Relaxed structures: Im-3m Mo(110) on P-31m CaSb2O6(11-20)

13 cells of Mo(110) on 2 of CaSb2O6(11-20), with [1-13] along [0001]; the film is strained by +4.5% and −4.6% in the plane and −0.1% along its normal. The learned potential PET-MAD placed the film on the substrate, for up to three pairs of terminations. DFT then relaxed up to 6 Å on each side of the interface, with the rest of the substrate held and the rest of the film rigid, and the same atoms of each slab alone.

The strained slab of Im-3m Mo(110) alone (Mo78), relaxed in r2SCAN+rVV10:
78
Lattice="4.9894 0 0 0 18.1966 0 0 0 24" pbc="T T F"
Mo 4.019 0.24 6.546
Mo 1.716 1.64 6.546
Mo 4.403 3.039 6.546
Mo 2.1 4.439 6.546
Mo 4.787 5.839 6.546
Mo 2.484 7.239 6.546
Mo 0.181 8.638 6.546
Mo 2.868 10.038 6.546
Mo 0.565 11.438 6.546
Mo 3.251 12.837 6.546
Mo 0.949 14.237 6.546
Mo 3.635 15.637 6.546
Mo 1.332 17.037 6.546
Mo 0.373 0.94 8.646
Mo 3.059 2.339 8.646
Mo 0.757 3.739 8.646
Mo 3.443 5.139 8.646
Mo 1.14 6.539 8.646
Mo 3.827 7.938 8.646
Mo 1.524 9.338 8.646
Mo 4.211 10.738 8.646
Mo 1.908 12.138 8.646
Mo 4.595 13.537 8.646
Mo 2.292 14.937 8.646
Mo 4.978 16.337 8.646
Mo 2.676 17.736 8.646
Mo 4.019 0.239 10.886
Mo 1.716 1.639 10.886
Mo 4.402 3.039 10.886
Mo 2.1 4.439 10.886
Mo 4.786 5.838 10.886
Mo 2.483 7.238 10.886
Mo 0.181 8.638 10.886
Mo 2.867 10.038 10.886
Mo 0.565 11.437 10.886
Mo 3.251 12.837 10.885
Mo 0.948 14.237 10.886
Mo 3.635 15.637 10.886
Mo 1.332 17.036 10.886
Mo 0.373 0.939 13.098
Mo 3.059 2.339 13.098
Mo 0.757 3.739 13.098
Mo 3.443 5.139 13.098
Mo 1.14 6.538 13.098
Mo 3.827 7.938 13.098
Mo 1.524 9.338 13.098
Mo 4.211 10.738 13.098
Mo 1.908 12.137 13.098
Mo 4.595 13.537 13.098
Mo 2.292 14.937 13.098
Mo 4.978 16.337 13.098
Mo 2.676 17.736 13.098
Mo 4.021 0.243 15.335
Mo 1.718 1.642 15.335
Mo 4.405 3.042 15.335
Mo 2.102 4.442 15.335
Mo 4.788 5.841 15.335
Mo 2.486 7.241 15.335
Mo 0.183 8.641 15.335
Mo 2.869 10.041 15.335
Mo 0.567 11.44 15.335
Mo 3.253 12.84 15.335
Mo 0.951 14.24 15.335
Mo 3.637 15.64 15.335
Mo 1.334 17.039 15.335
Mo 0.374 0.941 17.438
Mo 3.061 2.341 17.438
Mo 0.758 3.741 17.438
Mo 3.445 5.14 17.438
Mo 1.142 6.54 17.438
Mo 3.829 7.94 17.438
Mo 1.526 9.339 17.438
Mo 4.212 10.739 17.438
Mo 1.91 12.139 17.438
Mo 4.596 13.539 17.438
Mo 2.293 14.938 17.438
Mo 4.98 16.338 17.438
Mo 2.677 17.738 17.438
